Relaxed point defects in TiTa3Ni12 (Fmm2)

Each is one defect in a periodic cell, named by the atoms that it adds and removes. Nearby atoms may have rearranged, and its site needn't be the most stable one. Unless it was free, the lattice is the bulk crystal's, which may come from another functional.

One Ti vacancy (Ni60Ta15Ti4), relaxed in r2SCAN:
79
Lattice="-10.1121 0 0 5.0561 -8.3414 -4.5005 0 -12.5121 4.5005" pbc="T T T"
Ni -2.545 -8.331 -4.428
Ni -3.812 -10.389 -3.735
Ni -1.268 -10.425 -3.724
Ni 1.263 -10.426 -3.722
Ni 3.806 -10.39 -3.737
Ni -6.307 -8.333 -2.352
Ni -3.794 -12.51 -2.276
Ni -1.248 -12.509 -2.289
Ni 1.252 -12.519 -2.28
Ni 3.793 -12.511 -2.271
Ni -3.847 -8.33 -2.338
Ni -1.249 -8.33 -2.289
Ni 1.258 -8.334 -2.308
Ni -5.057 -14.594 -1.58
Ni 0.002 -14.613 -1.581
Ni -5.058 -10.441 -1.575
Ni -0.001 -10.415 -1.575
Ni -5.055 -6.22 -1.578
Ni -0.002 -6.247 -1.572
Ta -7.584 -6.253 -1.458
Ta -2.533 -6.243 -1.451
Ta -2.527 -14.602 -1.432
Ta 2.528 -14.609 -1.427
Ta -2.534 -10.411 -1.448
Ta 2.53 -10.414 -1.449
Ta -5.054 -16.69 -0.06
Ti -0.001 -16.682 -0.065
Ti -5.062 -12.51 -0.103
Ta 0.003 -12.51 -0.071
Ta -5.068 -8.333 -0.105
Ti 0.006 -8.335 -0.089
Ti -5.053 -4.16 -0.069
Ta -0.003 -4.153 -0.053
Ni -2.52 -16.686 0.086
Ni 2.52 -16.696 0.09
Ni -2.523 -12.501 0.097
Ni 2.521 -12.508 0.115
Ni -7.594 -8.336 0.071
Ni -2.524 -8.33 0.067
Ni -7.578 -4.164 0.081
Ni -2.536 -4.156 0.081
Ni -3.812 -18.788 0.765
Ni -1.265 -18.751 0.78
Ni 1.262 -18.757 0.776
Ni 3.807 -18.794 0.758
Ni -6.316 -14.592 0.781
Ni -3.782 -14.589 0.78
Ni -1.269 -14.601 0.789
Ni 1.261 -14.606 0.788
Ni -6.315 -10.427 0.775
Ni -3.786 -10.419 0.773
Ni -1.269 -10.408 0.778
Ni 1.261 -10.413 0.779
Ni -8.844 -6.258 0.776
Ni -3.79 -6.253 0.779
Ni -1.269 -6.264 0.78
Ni -6.324 -6.246 0.777
Ni -6.303 -16.672 2.226
Ni 1.241 -16.655 2.227
Ni -3.786 -16.649 2.232
Ni -1.26 -16.635 2.232
Ni -6.302 -12.508 2.213
Ni -3.827 -12.505 2.176
Ni -1.229 -12.503 2.23
Ni -8.87 -8.354 2.211
Ni -3.795 -8.363 2.223
Ni -1.26 -8.376 2.223
Ni -6.297 -8.345 2.213
Ni 1.228 -12.505 2.254
Ni -5.044 -14.588 2.937
Ni -5.046 -10.428 2.935
Ni -0.003 -14.54 2.983
Ni -0.003 -10.47 2.978
Ta -7.576 -14.591 3.063
Ta -2.529 -14.523 3.106
Ta -2.531 -10.486 3.099
Ta -7.575 -10.421 3.058
Ta -5.032 -12.506 4.44
Ni -0.068 -12.505 4.44

One Ta vacancy (Ni60Ta14Ti5), relaxed in r2SCAN:
79
Lattice="-10.1121 0 0 5.0561 -8.3414 -4.5005 0 -12.5121 4.5005" pbc="T T T"
Ni -2.556 -8.336 -4.38
Ni 2.55 -8.33 -4.397
Ni -3.797 -10.418 -3.708
Ni -1.26 -10.437 -3.719
Ni 1.269 -10.433 -3.719
Ni 3.786 -10.416 -3.708
Ni -3.814 -12.48 -2.259
Ni -1.245 -12.503 -2.285
Ni 1.265 -12.48 -2.276
Ni 3.792 -12.461 -2.257
Ni -6.277 -8.332 -2.272
Ni -1.25 -8.337 -2.28
Ni 1.231 -8.335 -2.315
Ni -6.318 -4.208 -2.267
Ni -3.839 -8.334 -2.247
Ni -5.062 -14.565 -1.57
Ni -0.003 -14.585 -1.58
Ni 0.012 -10.396 -1.561
Ni 0.01 -6.28 -1.562
Ta -2.528 -14.596 -1.462
Ta 2.518 -14.586 -1.454
Ni -5.061 -10.377 -1.507
Ni -5.06 -6.291 -1.512
Ta -2.523 -10.415 -1.435
Ta 2.529 -10.35 -1.394
Ta -7.585 -6.318 -1.401
Ta -2.522 -6.256 -1.44
Ta -5.052 -16.675 -0.082
Ti -0.017 -16.673 -0.114
Ti -5.061 -12.484 -0.056
Ta 0 -12.501 -0.061
Ni -5.121 -8.334 -0.065
Ti 0.011 -8.335 -0.065
Ti -5.056 -4.187 -0.063
Ta -0.003 -4.17 -0.056
Ni -2.522 -16.676 0.074
Ni 2.514 -16.67 0.068
Ni -2.542 -12.502 0.082
Ni 2.537 -12.494 0.082
Ni -2.556 -8.331 0.078
Ni -7.575 -4.187 0.092
Ni -2.542 -4.178 0.09
Ni -3.798 -18.768 0.782
Ni -1.261 -18.753 0.775
Ni 3.785 -18.761 0.78
Ni 1.266 -18.748 0.774
Ni -6.329 -14.591 0.78
Ni -3.79 -14.584 0.776
Ni -1.271 -14.601 0.778
Ni 1.263 -14.607 0.781
Ni -6.3 -10.395 0.761
Ni -3.821 -10.392 0.764
Ni -1.271 -10.408 0.778
Ni 1.264 -10.412 0.778
Ni -8.849 -6.258 0.776
Ni -6.298 -6.275 0.755
Ni -3.823 -6.271 0.762
Ni -1.27 -6.256 0.781
Ni -3.813 -16.699 2.224
Ni -1.239 -16.686 2.206
Ni 1.258 -16.704 2.219
Ni -6.318 -12.508 2.217
Ni -3.799 -12.507 2.213
Ni -1.255 -12.509 2.225
Ni 1.253 -12.517 2.234
Ni -8.863 -8.333 2.181
Ni -6.307 -8.332 2.15
Ni -3.853 -8.328 2.168
Ni -1.249 -8.329 2.199
Ni -5.06 -14.614 2.918
Ni -0.001 -14.593 2.922
Ni -5.061 -10.413 2.923
Ni -0.004 -10.435 2.93
Ta -7.583 -10.409 3.048
Ta -7.585 -14.609 3.076
Ta -2.53 -14.603 3.072
Ta -2.539 -10.408 3.05
Ta -5.063 -12.509 4.404
Ti 0.001 -12.509 4.429

One Ni vacancy (Ni59Ta15Ti5), relaxed in r2SCAN:
79
Lattice="-10.1121 0 0 5.0561 -8.3414 -4.5005 0 -12.5121 4.5005" pbc="T T T"
Ni 2.524 -8.334 -4.422
Ni -3.785 -10.421 -3.721
Ni -1.268 -10.433 -3.72
Ni 1.26 -10.426 -3.724
Ni 3.794 -10.41 -3.724
Ni -3.799 -12.524 -2.269
Ni -1.255 -12.524 -2.282
Ni 1.248 -12.514 -2.292
Ni 3.803 -12.514 -2.28
Ni -6.294 -8.334 -2.306
Ni -3.794 -8.339 -2.311
Ni -1.269 -8.339 -2.3
Ni 1.239 -8.334 -2.292
Ni -5.055 -14.6 -1.577
Ni -0.002 -14.62 -1.578
Ni -5.055 -10.438 -1.579
Ni -0.002 -10.417 -1.579
Ni 0 -6.255 -1.578
Ni -5.058 -6.235 -1.578
Ta -2.528 -14.61 -1.429
Ta 2.528 -14.605 -1.437
Ta -2.528 -10.425 -1.438
Ta 2.527 -10.419 -1.446
Ta -2.528 -6.255 -1.442
Ta -7.585 -6.248 -1.441
Ta -5.057 -16.686 -0.059
Ti 0.001 -16.685 -0.065
Ti -5.048 -12.514 -0.09
Ta -0.007 -12.514 -0.084
Ta -5.046 -8.341 -0.087
Ti -0.011 -8.341 -0.092
Ti -5.059 -4.166 -0.067
Ta 0.002 -4.165 -0.06
Ni -2.519 -16.688 0.094
Ni 2.519 -16.687 0.088
Ni -2.537 -12.516 0.1
Ni 2.537 -12.509 0.068
Ni -7.593 -8.335 0.074
Ni -2.519 -8.343 0.087
Ni -7.575 -4.166 0.086
Ni -2.536 -4.165 0.089
Ni -3.786 -18.769 0.778
Ni -1.268 -18.757 0.78
Ni 1.26 -18.757 0.78
Ni 3.792 -18.773 0.78
Ni -6.33 -14.59 0.781
Ni -3.794 -14.592 0.787
Ni -1.261 -14.607 0.787
Ni 1.273 -14.604 0.781
Ni -6.328 -10.429 0.773
Ni -3.796 -10.437 0.783
Ni -1.26 -10.423 0.784
Ni 1.271 -10.416 0.774
Ni -8.847 -6.269 0.781
Ni -6.323 -6.255 0.78
Ni -1.267 -6.263 0.78
Ni -3.791 -6.248 0.78
Ni -6.322 -16.654 2.233
Ni -3.808 -16.668 2.236
Ni -1.244 -16.667 2.224
Ni 1.262 -16.653 2.224
Ni -6.297 -12.507 2.178
Ni -3.814 -12.511 2.225
Ni -1.243 -12.511 2.232
Ni 1.247 -12.508 2.186
Ni -8.853 -8.367 2.217
Ni -6.318 -8.366 2.225
Ni -3.811 -8.35 2.22
Ni -1.241 -8.35 2.211
Ni -5.067 -14.593 2.941
Ni 0.014 -14.569 2.944
Ni 0.013 -10.45 2.941
Ni -5.066 -10.426 2.937
Ta -2.527 -14.588 3.069
Ta -7.582 -14.532 3.104
Ta -7.582 -10.483 3.099
Ta -2.527 -10.429 3.065
Ti -10.044 -12.508 4.434
Ta -5.12 -12.508 4.438
